Crystal record: Fr2KBiH2F4 (I4/mmm)

Fr2KBiH2F4 was modelled from Fr2RbBiF6 (Fm-3m; itself a constructed crystal) by replacing 33.3% of the F by H in an ordered pattern, then replacing Rb by K.

Method
r2SCAN: meta-GGA DFT, gave the structure
HSE06: hybrid DFT, relaxed for itself
PBEsol: plane-wave DFT, relaxed for itself
PET-MAD-S 1.6: machine-learned potential, relaxed for itself

Computing times, on virtual CPUs of a shared Intel Xeon server
Method | k-points | One run
r2SCAN | 5×5×5 | 82 s on 1 CPU
PBEsol | 5×5×5 | 62 s on 1 CPU
r2SCAN+D3(BJ) | 5×5×5 | 45 s on 1 CPU
r2SCANh | 3×3×3 | 2.1 min on 1 CPU
HSE06 | 3×3×3 | 2 min on 1 CPU
PET-MAD-S 1.6 | n/a | under 1 s on 1 CPU
One run is the wall time to compute the 10-atom cell from scratch, at fixed geometry with those k-points, plus any analysis of its bands, orbitals and charges, which differs between methods. Semilocal runs correct the energies, forces and stresses of r2SCANh and HSE06 for a coarse k-mesh, and a single run's time leaves them out.

Spin-orbit coupling is left out of the properties listed below, though the crystal holds Bi. The HSE06 k-mesh is coarse, which can put its gap about 0.05 eV off.

Structure
data_Fr2KBiH2F4
_symmetry_space_group_name_H-M 'I4/mmm'
_symmetry_Int_Tables_number 139
_cell_length_a 6.849
_cell_length_b 6.849
_cell_length_c 9.578
_cell_angle_alpha 90
_cell_angle_beta 90
_cell_angle_gamma 90
loop_
_atom_site_label
_atom_site_fract_x
_atom_site_fract_y
_atom_site_fract_z
F1 0.2648 0.2648 0
H1 0 0 0.2713
K1 0 0 0
Bi1 0 0 0.5
Fr1 0 0.5 0.25

K has 4 F at 2.56 and 2 H at 2.60 Å; Bi has 4 F at 2.28 and 2 H at 2.19 Å.

Stability
At 0 K, r2SCAN finds it unstable, with imaginary vibration at the zone centre (down to 30i cm⁻¹).

Properties
Property | r2SCAN | HSE06 | PBEsol | PET-MAD-S 1.6
Band gap (eV) | 2.65 | 3.17 | 2.09 | n/a
Formation energy (eV/atom) | −1.871 | −1.744 | −1.723 | −1.885
Volume per atom (Å³) | 22.46 | 23.08 | 22.05 | 22.81
Bulk modulus (GPa) | n/a | n/a | n/a | 26
Harmonic-mean electron mass (m_e) | 0.748 | 0.709 | 0.707 | n/a
Harmonic-mean hole mass (m_e) | 0.99 | 1.02 | 0.86 | n/a

In r2SCAN the gap is indirect.